Relaxed surfaces of Nd3SbTe3 (P213)

Miller indices refer to the conventional cell with roughly a = 9.4 Å. A slab's termination, or an adsorbate's site, needn't be the most stable one. Unless it was free, the lattice is the bulk crystal's, which may come from another functional.

A (211) slab (36 Nd, 12 Sb and 36 Te atoms), relaxed in PBEsol with the first 36 atoms held:
84
Lattice="13.2613 0 0 0 16.2417 0 0 0 26.9231" pbc="T T F"
Te 6.631 7.711 11.443
Te 0 3.628 11.507
Te 0 11.763 11.468
Sb 6.631 15.811 11.503
Te 2.291 0.935 11.608
Sb 4.37 4.983 11.59
Te 2.257 9.042 11.588
Te 4.318 13.125 11.62
Te 9.946 2.608 12.199
Sb 9.946 6.706 12.199
Te 9.946 10.77 12.199
Te 9.946 14.763 12.199
Nd 7.458 4.782 12.643
Nd 12.405 0.629 12.664
Nd 12.401 8.798 12.725
Nd 7.403 12.861 12.679
Te 5.627 2.297 13.534
Te 1.025 6.349 13.522
Sb 5.576 10.397 13.504
Te 1.058 14.456 13.502
Nd 2.543 3.384 13.638
Nd 4.172 7.447 13.585
Nd 2.488 11.457 13.665
Nd 4.175 15.61 13.651
Nd 8.314 0.629 14.096
Nd 11.574 4.782 14.132
Nd 8.263 8.798 14.062
Nd 11.633 12.861 14.162
Te 0 2.297 15.272
Te 6.631 6.349 15.296
Sb 0 10.397 15.331
Te 6.631 14.456 15.335
Te 8.888 3.628 15.416
Te 10.949 7.711 15.448
Te 8.921 11.763 15.436
Sb 11.001 15.811 15.418
Te 8.573 6.634 7.844
Te 8.549 14.749 7.786
Te 11.307 2.586 7.856
Sb 11.34 10.629 7.877
Te 3.493 8.061 8.324
Te 3.461 16.239 8.327
Te 3.15 3.988 8.362
Sb 3.212 12.166 8.408
Nd 5.714 6.005 8.937
Nd 0.933 10.142 8.9
Nd 0.848 1.903 8.954
Nd 5.713 14.163 8.956
Te 7.56 3.465 9.635
Nd 10.506 12.93 9.605
Nd 9.412 0.679 9.673
Nd 10.453 4.833 9.686
Te 12.363 7.551 9.688
Nd 9.449 8.891 9.669
Te 7.541 11.613 9.662
Sb 12.315 15.654 9.686
Nd 1.735 14.288 10.239
Nd 4.894 2.086 10.324
Nd 1.79 6.147 10.277
Nd 4.851 10.255 10.299
Sb 3.391 1.203 16.323
Te 3.239 5.283 16.385
Nd 0.652 7.417 16.539
Te 3.423 9.265 16.469
Nd 5.918 11.431 16.476
Te 3.225 13.333 16.451
Nd 0.714 15.593 16.489
Nd 5.915 3.341 16.561
Nd 10.847 2.04 17.348
Nd 9.081 6.027 17.41
Nd 10.857 10.163 17.367
Nd 9.093 14.241 17.356
Sb 12.12 4.941 17.551
Te 7.794 0.891 17.723
Te 7.81 9.025 17.673
Te 12.091 13.103 17.721
Nd 1.387 3.144 17.802
Nd 1.332 11.225 17.83
Nd 5.234 15.373 17.805
Nd 5.345 7.09 17.901
Te 13.118 0.849 19.117
Sb 6.855 4.826 19.119
Te 6.781 13.041 19.084
Te 13.071 8.957 19.186

A (211) slab (36 Nd, 12 Sb and 36 Te atoms), relaxed in PBEsol with the first 36 atoms held:
84
Lattice="13.2613 0 0 0 16.2417 0 0 0 26.9231" pbc="T T F"
Te 6.631 7.711 11.443
Te 0 3.628 11.507
Te 0 11.763 11.468
Sb 6.631 15.811 11.503
Te 2.291 0.935 11.608
Sb 4.37 4.983 11.59
Te 2.257 9.042 11.588
Te 4.318 13.125 11.62
Te 9.946 2.608 12.199
Sb 9.946 6.706 12.199
Te 9.946 10.77 12.199
Te 9.946 14.763 12.199
Nd 7.458 4.782 12.643
Nd 12.405 0.629 12.664
Nd 12.401 8.798 12.725
Nd 7.403 12.861 12.679
Te 5.627 2.297 13.534
Te 1.025 6.349 13.522
Sb 5.576 10.397 13.504
Te 1.058 14.456 13.502
Nd 2.543 3.384 13.638
Nd 4.172 7.447 13.585
Nd 2.488 11.457 13.665
Nd 4.175 15.61 13.651
Nd 8.314 0.629 14.096
Nd 11.574 4.782 14.132
Nd 8.263 8.798 14.062
Nd 11.633 12.861 14.162
Te 0 2.297 15.272
Te 6.631 6.349 15.296
Sb 0 10.397 15.331
Te 6.631 14.456 15.335
Te 8.888 3.628 15.416
Te 10.949 7.711 15.448
Te 8.921 11.763 15.436
Sb 11.001 15.811 15.418
Te 8.563 6.626 7.837
Te 8.579 14.717 7.799
Te 11.306 2.584 7.855
Sb 11.345 10.536 7.903
Te 3.491 8.062 8.327
Te 3.463 16.236 8.324
Te 3.14 3.99 8.363
Sb 3.229 12.183 8.394
Nd 5.708 5.997 8.937
Nd 0.985 10.162 8.906
Nd 0.846 1.898 8.956
Nd 5.721 14.169 8.959
Te 7.56 3.46 9.633
Nd 10.523 12.899 9.632
Nd 9.417 0.672 9.675
Nd 10.449 4.83 9.682
Te 12.344 7.592 9.67
Nd 9.382 8.857 9.714
Te 7.544 11.609 9.657
Sb 12.316 15.64 9.683
Nd 1.738 14.29 10.247
Nd 4.892 2.086 10.326
Nd 1.777 6.15 10.281
Nd 4.856 10.257 10.303
Sb 3.387 1.207 16.319
Te 3.24 5.285 16.381
Te 3.228 13.336 16.444
Nd 0.652 7.418 16.542
Te 3.418 9.268 16.455
Nd 5.917 11.434 16.479
Nd 0.715 15.593 16.49
Nd 5.915 3.342 16.565
Nd 10.849 2.041 17.347
Nd 9.078 6.03 17.408
Nd 10.863 10.166 17.366
Nd 9.089 14.238 17.357
Sb 12.118 4.943 17.543
Te 7.798 0.893 17.718
Te 7.81 9.028 17.669
Te 12.09 13.105 17.715
Nd 1.386 3.145 17.801
Nd 1.333 11.23 17.829
Nd 5.235 15.378 17.802
Nd 5.342 7.096 17.898
Te 13.119 0.85 19.116
Sb 6.851 4.833 19.118
Te 6.773 13.041 19.082
Te 13.076 8.958 19.184

A (221) slab (48 Nd, 16 Sb and 48 Te atoms), relaxed in PBEsol with the first 56 atoms held:
112
Lattice="13.2613 0 0 6.6306 19.8919 0 0 0 30.2482" pbc="T T F"
Te 9.946 6.529 11.976
Nd 8.314 9.344 12.308
Te 13.261 11.385 12.304
Te 4.318 4.857 12.449
Sb 12.206 14.768 12.436
Nd 4.175 8.058 12.672
Nd 5.771 13.013 12.724
Te 9.946 18.706 12.742
Nd 4.944 1.705 13.065
Te 13.261 3.657 13.111
Te 14.319 7.03 13.217
Te 15.552 16.999 13.225
Nd 9.174 0.278 13.469
Nd 7.403 5.252 13.466
Sb 16.577 11.001 13.502
Nd 14.893 13.785 13.816
Sb 6.631 15.823 13.928
Sb 11.001 9.243 13.999
Te 18.889 19.223 14.011
Nd 10.802 12.406 14.205
Te 9.946 3.268 14.281
Nd 12.405 17.358 14.264
Nd 11.633 6.109 14.677
Te 6.631 8.088 14.713
Te 2.257 1.505 14.78
Te 7.655 11.473 14.788
Nd 14.088 9.686 14.975
Nd 2.488 4.675 15.082
Te 9.946 15.37 15.101
Te 6.631 0.334 15.43
Nd 8.314 18.185 15.434
Sb 5.576 3.717 15.562
Te 17.58 13.698 15.574
Nd 12.401 1.962 15.85
Nd 17.437 16.899 15.798
Te 3.315 7.655 15.868
Nd 4.944 10.546 16.191
Te 13.261 12.498 16.237
Te 14.319 15.871 16.343
Te 8.921 5.948 16.351
Nd 9.174 9.119 16.595
Nd 7.403 14.093 16.591
Sb 16.577 19.842 16.628
Nd 8.263 2.733 16.941
Sb 13.261 4.772 17.054
Te 12.258 8.172 17.137
Sb 11.001 18.084 17.125
Nd 4.172 1.355 17.331
Nd 5.774 6.307 17.39
Te 9.946 12.109 17.407
Nd 11.633 14.95 17.802
Te 6.631 16.929 17.839
Te 1.025 0.422 17.914
Te 15.519 10.346 17.906
Nd 14.088 18.527 18.1
Nd 15.75 13.516 18.208
Te 5.731 1.168 7.935
Te 8.792 3.73 8.459
Te 14.145 13.156 8.615
Te 16.253 17.673 8.805
Nd 9.33 6.732 9.03
Te 11.069 15.958 9.244
Nd 8.402 0.583 9.308
Sb 12.263 5.735 9.334
Te 10.151 9.791 9.523
Nd 5.828 3.885 9.71
Nd 10.68 19.115 9.669
Te 15.482 8.22 10.022
Nd 11.519 12.809 10.033
Te 7.65 17.938 10.056
Nd 14.166 15.963 10.223
Sb 3.12 2.242 10.361
Nd 15.873 11.275 10.476
Sb 6.666 6.89 10.73
Nd 14.825 5.103 10.784
Sb 11.111 0.592 10.91
Te 5.641 10.398 10.912
Nd 10.679 3.595 11.098
Nd 12.406 8.401 11.129
Te 16.765 14.314 11.133
Nd 18.16 17.374 11.357
Te 13.242 19.042 11.499
Te 8.776 12.694 11.618
Te 7.641 2.591 11.777
Nd 0.887 0.744 11.869
Nd 9.219 15.765 11.923
Te 3.263 4.292 18.127
Te 6.674 9.222 18.419
Nd 14.955 7.022 18.555
Nd 12.462 10.934 18.831
Nd 10.913 5.907 18.938
Sb 5.504 12.687 18.938
Te 10.978 2.57 18.951
Nd 18.23 19.311 19.207
Te 16.477 16.64 19.32
Te 6.72 1.336 19.355
Nd 13.973 3.151 19.614
Nd 8.99 18.17 19.637
Te 7.844 4.928 19.676
Te 8.991 14.889 19.817
Sb 10.053 8.97 19.905
Nd 8.236 11.593 20.016
Sb 13.274 13.594 20.068
Nd 4.403 10.04 20.277
Sb 4.393 6.948 20.418
Nd 5.967 15.492 20.361
Nd 5.072 3.773 20.477
Te 3.175 1.32 20.694
Te 13.319 5.851 20.95
Nd 7.441 7.739 20.968
Te 6.596 18.21 21.653
Te 6.609 10.358 22.388

A (100) slab (24 Nd, 8 Sb and 24 Te atoms), relaxed in PBEsol:
56
Lattice="9.3771 0 0 0 9.3771 0 0 0 34.2796" pbc="T T F"
Nd 7.55 1.135 8.063
Te 8.237 4.079 8.283
Sb 0.943 0.517 8.488
Te 6.34 7.805 9.154
Te 3.04 6.339 9.345
Nd 0.019 6.922 9.26
Nd 5.767 4.765 10.137
Nd 3.551 9.325 10.195
Te 6.306 1.666 10.803
Te 3.097 3.078 10.792
Nd 0.048 2.397 11.19
Sb 8.577 5.379 11.789
Te 0.712 8.679 11.803
Nd 2.296 5.87 12.415
Nd 7.001 8.168 12.402
Te 5.396 5.416 13.175
Sb 3.936 8.62 13.202
Nd 4.655 2.314 13.629
Te 7.761 1.606 14.015
Te 1.608 3.068 14.07
Nd 8.145 4.673 14.805
Nd 1.2 9.375 14.853
Te 1.586 6.283 15.538
Te 7.729 7.764 15.499
Nd 4.667 6.996 15.943
Te 3.973 0.72 16.41
Sb 5.409 3.936 16.385
Nd 7.057 1.212 17.129
Nd 2.369 3.476 17.151
Sb 0.721 0.753 17.895
Te 8.661 3.968 17.87
Nd 9.356 7.07 18.337
Te 6.275 7.783 18.741
Te 3.04 6.302 18.781
Nd 5.889 4.691 19.427
Nd 3.457 0.015 19.474
Te 6.297 1.621 20.21
Te 3.073 3.083 20.265
Nd 9.344 2.374 20.651
Sb 8.625 5.446 21.078
Te 0.707 8.65 21.105
Nd 2.312 5.897 21.878
Nd 6.984 8.196 21.864
Te 5.401 5.386 22.476
Sb 3.888 8.686 22.491
Nd 4.736 2.292 23.09
Te 7.785 1.61 23.488
Te 1.618 3.023 23.476
Nd 8.24 4.741 24.085
Nd 1.079 9.301 24.142
Te 7.728 7.727 24.935
Nd 4.707 7.144 25.02
Te 1.652 6.261 25.126
Sb 5.632 4.171 25.792
Te 3.548 0.609 25.997
Nd 2.861 3.553 26.217

A (301) slab (48 Nd, 16 Sb and 48 Te atoms), relaxed in PBEsol:
112
Lattice="9.3771 0 0 0 29.6531 0 0 0 27.3057" pbc="T T F"
Sb 8.779 24.826 8.009
Te 4.082 10.243 8.078
Nd 3.515 28.987 8.242
Te 6.399 0.554 8.664
Te 0.758 27.763 8.803
Te 2.982 5.516 8.878
Te 1.772 15.402 8.873
Te 7.658 20.24 8.893
Sb 5.467 12.787 8.991
Nd 7.083 10.133 9.051
Nd 2.284 24.897 9.074
Nd 0.087 6.498 9.189
Te 6.375 6.831 9.184
Te 5.469 24.204 9.176
Sb 0.791 9.451 9.264
Nd 4.814 21.238 9.335
Te 1.726 21.565 9.269
Te 2.924 1.99 9.384
Nd 5.635 3.683 9.366
Te 7.672 16.627 9.386
Nd 0.867 18.371 9.408
Nd 7.14 26.975 9.587
Nd 2.314 12.282 9.685
Nd 9.341 0.957 9.881
Nd 4.724 15.648 9.886
Te 8.627 12.468 10.418
Nd 8.259 22.934 10.446
Nd 3.535 8.194 10.487
Sb 4.094 27.156 10.463
Sb 8.564 3.852 10.728
Te 3.898 18.568 10.811
Nd 2.234 4.177 11.696
Nd 6.998 18.835 11.681
Nd 4.665 0.338 11.832
Nd 9.354 15.182 11.769
Te 6.294 9.426 11.88
Te 1.628 24.223 11.928
Te 0.741 7.035 12.078
Nd 1.262 27.401 12.06
Te 7.715 29.131 12.063
Nd 5.939 12.588 12.156
Te 3.014 14.336 12.187
Sb 5.479 21.739 12.179
Te 7.798 25.623 12.288
Te 5.298 3.427 12.361
Nd 6.953 6.314 12.369
Te 3.087 10.839 12.359
Sb 0.684 18.261 12.428
Nd 2.327 21.084 12.434
Nd 0.016 10.091 12.488
Nd 4.765 24.75 12.458
Te 1.613 0.885 12.553
Te 6.295 15.725 12.586
Sb 3.936 6.511 13.291
Te 8.672 21.39 13.385
Nd 8.163 2.24 13.584
Nd 3.475 17.034 13.722
Te 3.984 27.538 13.921
Sb 8.625 12.764 14.014
Te 1.606 3.55 14.719
Nd 4.704 9.184 14.818
Te 6.301 18.389 14.753
Nd 0.077 24.178 14.848
Sb 5.372 1.014 14.878
Te 7.776 8.435 14.946
Nd 2.265 12.961 14.936
Te 0.609 15.848 14.945
Nd 7.016 27.844 14.871
Te 3.11 23.305 15.018
Te 7.702 4.938 15.118
Sb 0.791 27.188 15.127
Nd 1.251 6.686 15.15
Te 5.43 12.239 15.228
Te 3.027 19.797 15.243
Nd 5.951 21.527 15.246
Te 1.605 9.848 15.426
Te 6.317 24.705 15.378
Nd 4.666 4.093 15.537
Nd 9.354 18.937 15.474
Nd 2.31 0.44 15.624
Nd 6.923 15.098 15.61
Te 8.587 0.706 16.494
Sb 3.875 15.423 16.578
Nd 8.223 11.08 16.819
Sb 8.782 21.771 16.843
Te 3.938 6.806 16.888
Nd 3.571 25.993 16.86
Nd 0.035 3.627 17.42
Nd 4.652 18.317 17.425
Nd 7.003 6.993 17.62
Nd 2.452 21.953 17.719
Nd 5.555 0.904 17.897
Te 2.983 2.648 17.92
Nd 0.947 15.592 17.94
Te 7.613 17.285 17.921
Sb 5.479 9.824 18.041
Te 6.414 27.363 18.037
Nd 0.126 27.69 17.971
Te 1.687 12.444 18.121
Nd 4.775 12.776 18.116
Te 0.781 24.723 18.129
Nd 6.972 24.031 18.232
Sb 0.778 6.487 18.314
Nd 2.394 9.142 18.254
Te 6.46 3.873 18.433
Te 7.671 13.759 18.428
Te 2.97 28.688 18.413
Te 5.446 21.165 18.503
Te 1.711 18.72 18.642
Nd 8.204 19.94 19.064
Te 8.77 9.032 19.228
Sb 4.09 24.102 19.297

A (110) slab (24 Nd, 8 Sb and 24 Te atoms), relaxed in PBEsol:
56
Lattice="9.3771 0 0 0 13.2613 0 0 0 28.73" pbc="T T F"
Nd 1.13 1.829 8.221
Te 7.685 3.058 8.176
Te 2.845 9.904 8.265
Nd 9.302 10.476 8.892
Nd 4.834 4.006 8.999
Te 4.005 1.021 9.075
Te 1.785 4.53 9.261
Te 6.332 11.146 9.267
Sb 8.697 7.603 9.374
Te 5.448 6.701 10.272
Nd 2.344 7.615 10.309
Nd 6.972 0.824 10.355
Sb 0.642 13.242 10.465
Nd 3.496 11.594 10.834
Nd 8.217 5.012 10.88
Sb 5.467 3.279 11.803
Nd 6.974 9.131 11.753
Te 0.7 9.972 11.802
Nd 2.379 2.512 11.898
Te 1.609 5.553 12.705
Sb 3.953 8.957 12.675
Te 8.675 2.341 12.753
Te 6.296 12.216 12.754
Nd 4.715 5.849 13.416
Nd 9.368 12.489 13.585
Te 3.077 13.256 13.637
Te 7.775 6.644 13.651
Nd 1.247 8.276 14.336
Nd 5.936 1.67 14.394
Te 3.087 3.302 15.079
Te 7.765 9.951 15.093
Nd 4.68 10.718 15.145
Nd 0.026 4.097 15.314
Te 6.297 4.393 16.025
Te 3.987 7.605 15.977
Te 1.608 10.992 15.976
Sb 8.642 0.989 16.055
Nd 7.068 7.434 16.832
Sb 0.778 6.666 16.927
Te 5.389 13.235 16.928
Nd 2.286 0.815 16.977
Nd 3.528 4.934 17.85
Nd 8.185 11.613 17.896
Sb 5.331 9.965 18.265
Nd 7.033 2.331 18.421
Nd 2.283 9.122 18.375
Te 0.76 3.245 18.458
Sb 4.008 2.343 19.356
Te 6.474 5.416 19.469
Te 1.643 12.061 19.463
Nd 0.145 5.94 19.731
Te 8.693 8.925 19.655
Nd 4.613 12.731 19.838
Te 7.534 0.042 20.465
Nd 5.819 8.117 20.509
Te 2.997 6.888 20.554

A (310) slab (48 Nd, 16 Sb and 48 Te atoms), relaxed in PBEsol:
112
Lattice="9.3771 0 0 0 29.6531 0 0 0 27.4008" pbc="T T F"
Te 1.724 3.499 8.01
Te 6.391 18.266 8.057
Nd 5.975 28.666 8.197
Sb 8.738 27.668 8.803
Te 3.18 0.357 8.862
Te 4.132 12.715 8.916
Sb 5.333 22.733 8.937
Te 0.586 7.927 8.973
Nd 4.58 3.402 9.136
Te 7.769 15.219 9.075
Nd 9.262 18.008 9.167
Nd 2.508 21.723 9.241
Te 7.736 3.972 9.27
Nd 7.086 6.97 9.293
Te 3.031 18.734 9.288
Te 8.759 21.395 9.322
Nd 7.909 24.501 9.339
Sb 4.038 6.538 9.378
Nd 3.203 9.748 9.404
Te 5.185 26.114 9.364
Sb 0.665 11.438 9.476
Nd 0.161 1.233 9.616
Nd 4.754 15.927 9.657
Nd 2.28 27.223 9.936
Nd 7.09 12.403 9.957
Te 6.411 0.959 10.442
Te 1.637 15.69 10.422
Nd 1.227 5.231 10.51
Nd 5.892 19.996 10.519
Te 1.555 24.334 10.776
Te 6.253 9.507 10.926
Nd 4.626 24.062 11.743
Nd 9.344 9.339 11.771
Nd 2.395 12.992 11.764
Nd 6.989 27.795 11.838
Te 3.99 3.849 12.031
Sb 8.579 18.717 11.998
Te 3.074 21.17 12.137
Te 0.669 28.698 12.113
Nd 3.511 0.681 12.166
Te 7.812 6.373 12.159
Sb 5.423 13.833 12.194
Nd 8.22 15.55 12.166
Sb 0.802 2.518 12.362
Te 5.399 17.333 12.372
Te 7.697 24.751 12.35
Nd 4.667 6.978 12.506
Te 3.069 9.901 12.476
Nd 2.304 18.121 12.533
Nd 9.317 21.786 12.507
Sb 3.973 27.241 12.549
Nd 7.131 3.351 12.56
Te 8.726 12.416 12.609
Te 1.641 6.792 13.42
Te 6.29 21.667 13.377
Nd 5.933 11.161 13.728
Nd 1.245 25.906 13.673
Te 6.329 0.621 13.98
Te 1.601 15.399 14.024
Nd 2.443 4.063 14.841
Te 4.037 24.65 14.792
Nd 9.355 0.435 14.895
Sb 8.662 9.825 14.852
Nd 4.628 15.28 14.894
Nd 6.993 18.945 14.868
Te 7.757 27.166 14.925
Sb 5.49 4.895 15.038
Te 0.711 19.734 15.029
Te 3.008 12.316 15.051
Te 3.124 1.04 15.242
Nd 8.2 6.732 15.235
Nd 3.532 21.516 15.235
Sb 0.735 23.233 15.207
Te 5.358 8.368 15.287
Te 7.762 15.896 15.263
Te 8.678 3.564 15.37
Sb 3.891 18.35 15.402
Nd 2.301 9.272 15.562
Nd 7.084 24.075 15.637
Nd 4.656 27.728 15.629
Nd 9.314 13.005 15.658
Te 1.564 27.56 16.474
Te 6.243 12.733 16.625
Nd 5.915 2.183 16.891
Nd 1.204 17.071 16.882
Te 1.723 6.454 16.959
Te 6.326 21.376 16.978
Nd 2.402 24.664 17.444
Nd 6.968 9.844 17.465
Nd 0.066 21.139 17.744
Nd 4.85 6.181 17.785
Sb 5.354 25.629 17.925
Sb 8.727 0.876 18.023
Te 0.496 10.952 18.037
Nd 7.892 27.318 17.997
Nd 2.397 0.443 18.107
Te 3.047 3.441 18.131
Nd 3.22 12.566 18.062
Te 4.07 15.671 18.079
Te 7.72 18.332 18.113
Nd 7.197 15.343 18.16
Nd 4.573 19.058 18.234
Nd 9.269 4.011 18.265
Te 3.08 21.847 18.326
Te 5.274 29.14 18.427
Te 7.868 7.056 18.539
Sb 0.645 14.333 18.464
Te 8.82 24.351 18.484
Sb 4.05 9.398 18.598
Nd 1.287 8.401 19.204
Te 1.703 18.801 19.344
Te 6.412 3.915 19.391

A (221) slab (48 Nd, 16 Sb and 48 Te atoms), relaxed in PBEsol with the first 56 atoms held:
112
Lattice="13.2613 0 0 6.6306 19.8919 0 0 0 30.2482" pbc="T T F"
Te 9.946 6.529 11.976
Nd 8.314 9.344 12.308
Te 13.261 11.385 12.304
Te 4.318 4.857 12.449
Sb 12.206 14.768 12.436
Nd 4.175 8.058 12.672
Nd 5.771 13.013 12.724
Te 9.946 18.706 12.742
Nd 4.944 1.705 13.065
Te 13.261 3.657 13.111
Te 14.319 7.03 13.217
Te 15.552 16.999 13.225
Nd 9.174 0.278 13.469
Nd 7.403 5.252 13.466
Sb 16.577 11.001 13.502
Nd 14.893 13.785 13.816
Sb 6.631 15.823 13.928
Sb 11.001 9.243 13.999
Te 18.889 19.223 14.011
Nd 10.802 12.406 14.205
Te 9.946 3.268 14.281
Nd 12.405 17.358 14.264
Nd 11.633 6.109 14.677
Te 6.631 8.088 14.713
Te 2.257 1.505 14.78
Te 7.655 11.473 14.788
Nd 14.088 9.686 14.975
Nd 2.488 4.675 15.082
Te 9.946 15.37 15.101
Te 6.631 0.334 15.43
Nd 8.314 18.185 15.434
Sb 5.576 3.717 15.562
Te 17.58 13.698 15.574
Nd 12.401 1.962 15.85
Nd 17.437 16.899 15.798
Te 3.315 7.655 15.868
Nd 4.944 10.546 16.191
Te 13.261 12.498 16.237
Te 14.319 15.871 16.343
Te 8.921 5.948 16.351
Nd 9.174 9.119 16.595
Nd 7.403 14.093 16.591
Sb 16.577 19.842 16.628
Nd 8.263 2.733 16.941
Sb 13.261 4.772 17.054
Te 12.258 8.172 17.137
Sb 11.001 18.084 17.125
Nd 4.172 1.355 17.331
Nd 5.774 6.307 17.39
Te 9.946 12.109 17.407
Nd 11.633 14.95 17.802
Te 6.631 16.929 17.839
Te 1.025 0.422 17.914
Te 15.519 10.346 17.906
Nd 14.088 18.527 18.1
Nd 15.75 13.516 18.208
Te 5.759 1.032 7.842
Te 3.625 5.436 7.941
Te 8.804 3.718 8.453
Te 14.118 13.203 8.576
Nd 4.824 8.04 8.771
Te 16.263 17.664 8.801
Nd 9.472 6.674 8.99
Te 11.056 15.941 9.242
Nd 8.396 0.578 9.309
Sb 12.322 5.762 9.343
Nd 5.69 3.79 9.5
Te 10.137 9.778 9.497
Nd 10.677 19.107 9.661
Nd 11.512 12.832 10.039
Te 15.414 8.404 10.051
Te 7.649 17.937 10.057
Nd 14.154 16.014 10.245
Sb 3.116 2.14 10.413
Nd 15.834 11.489 10.503
Nd 1.756 5.094 10.58
Sb 6.702 6.834 10.738
Te 5.619 10.46 10.702
Sb 11.114 0.588 10.904
Nd 10.684 3.574 11.113
Te 16.801 14.38 11.127
Nd 12.353 8.409 11.179
Nd 18.173 17.397 11.358
Te 13.244 19.028 11.487
Te 8.762 12.685 11.602
Te 7.627 2.603 11.749
Nd 0.876 0.743 11.908
Nd 9.219 15.776 11.929
Te 3.362 4.247 18.327
Te 6.642 9.241 18.413
Nd 15.003 7 18.572
Nd 12.446 10.908 18.831
Te 10.953 2.564 18.929
Nd 10.823 5.928 18.943
Sb 5.53 12.733 18.897
Nd 18.232 19.337 19.227
Te 6.538 1.231 19.337
Te 16.503 16.636 19.319
Nd 13.896 3.295 19.528
Nd 8.959 17.909 19.502
Te 7.819 4.913 19.568
Te 8.994 14.822 19.807
Sb 10.01 8.932 19.874
Nd 8.227 11.487 20.019
Sb 13.273 13.587 20.06
Sb 4.361 7.166 20.25
Nd 4.38 10.187 20.315
Nd 5.949 15.472 20.367
Te 13.27 5.892 20.944
Nd 7.325 7.612 20.925
Te 6.702 18.227 21.616
Te 6.635 10.323 22.389

A (311) slab (48 Nd, 16 Sb and 48 Te atoms), relaxed in PBEsol with the first 49 atoms held:
112
Lattice="13.2613 0 0 6.6306 21.9914 0 0 0 28.5767" pbc="T T F"
Te 14.319 7.678 11.98
Te 15.519 18.674 11.98
Sb 9.946 16.266 12.174
Nd 4.175 8.788 12.326
Nd 7.458 14.295 12.276
Te 13.261 21.374 12.335
Nd 11.633 5.992 12.351
Te 10.949 0.697 12.721
Te 5.627 11.693 12.721
Te 9.946 20.269 12.882
Nd 8.314 9.952 12.985
Nd 15.805 12.744 13.013
Sb 13.261 3.362 13.074
Nd 12.401 18.235 13.057
Te 8.921 4.689 13.415
Te 14.286 15.685 13.415
Te 3.315 2.209 13.577
Nd 0.772 0.253 13.718
Nd 11.574 14.035 13.743
Nd 17.433 16.755 13.668
Te 6.631 7.359 13.784
Sb 11.001 8.678 14.102
Sb 18.837 19.674 14.102
Te 3.315 6.234 14.288
Nd 5.774 4.203 14.401
Te 13.261 11.39 14.432
Nd 8.263 18.002 14.373
Nd 15.75 20.689 14.445
Te 7.689 1.68 14.807
Te 8.888 12.676 14.807
Sb 3.315 10.269 15.002
Nd 14.088 8.297 15.103
Nd 10.806 2.79 15.154
Te 6.631 15.376 15.162
Nd 11.633 21.986 15.179
Te 12.258 5.695 15.549
Te 10.949 16.691 15.549
Te 16.577 14.271 15.709
Nd 1.683 3.954 15.812
Nd 9.174 6.747 15.84
Nd 5.771 12.237 15.884
Sb 13.261 19.356 15.901
Te 7.655 9.687 16.242
Te 8.921 20.683 16.242
Te 16.577 18.203 16.404
Nd 10.802 10.757 16.495
Nd 14.033 16.246 16.545
Te 13.261 1.361 16.611
Nd 4.944 8.038 16.57
Te 8.743 16.928 7.871
Te 16.76 18.09 8.565
Sb 11.361 20.969 8.569
Te 7.58 13.52 8.931
Nd 5.944 16.298 9.02
Te 1.879 2.978 9.216
Nd 8.855 10.629 9.164
Sb 9.825 0.313 9.362
Nd 14.181 20.24 9.522
Nd 10.507 14.93 9.604
Nd 4.972 11.973 9.821
Te 12.356 17.569 9.789
Te 10.098 4.396 10.01
Te 4.509 6.691 9.994
Nd 9.504 18.972 10.029
Sb 6.498 9.323 10.216
Nd 12.317 2.189 10.27
Nd 14.957 16.123 10.377
Te 10.199 8.295 10.548
Te 15.584 10.736 10.539
Te 7.532 21.559 10.516
Nd 3.888 0.933 10.688
Te 13.191 13.465 10.762
Nd 7.477 6.253 10.931
Nd 18.095 20.12 10.91
Sb 5.689 3.606 11.235
Sb 17.611 14.674 11.205
Te 9.961 12.263 11.442
Nd 8.349 2.108 11.565
Nd 2.685 4.714 11.557
Nd 12.548 10.263 11.638
Te 6.71 17.502 11.64
Sb 4.335 2.724 16.926
Sb 12.307 13.666 16.96
Te 6.64 5.383 17.142
Nd 14.909 11.81 17.058
Nd 19.202 20.169 17.227
Nd 9.178 14.566 17.273
Te 9.874 0.071 17.516
Te 2.248 6.704 17.621
Nd 5.275 15.812 17.757
Nd 7.319 2.318 17.947
Te 7.824 17.6 17.922
Nd 10.865 18.747 17.858
Sb 10.045 4.133 18.041
Te 13.241 9.419 17.977
Te 4.302 10.718 18.343
Nd 12.54 6.317 18.461
Nd 14.615 19.753 18.47
Nd 2.469 0.857 18.567
Te 9.932 8.141 18.68
Te 12.097 21.606 18.677
Sb 6.559 13.359 18.752
Te 9.806 12.179 19.132
Nd 11.857 1.892 19.196
Nd 4.282 4.953 19.223
Nd 7.272 10.324 19.168
Te 1.117 3.685 19.417
Te 13.145 17.285 19.428
Nd 8.092 5.903 19.782
Sb 5.625 7.668 19.786
Te 6.78 21.343 20.044
Te 6.533 3.385 20.739
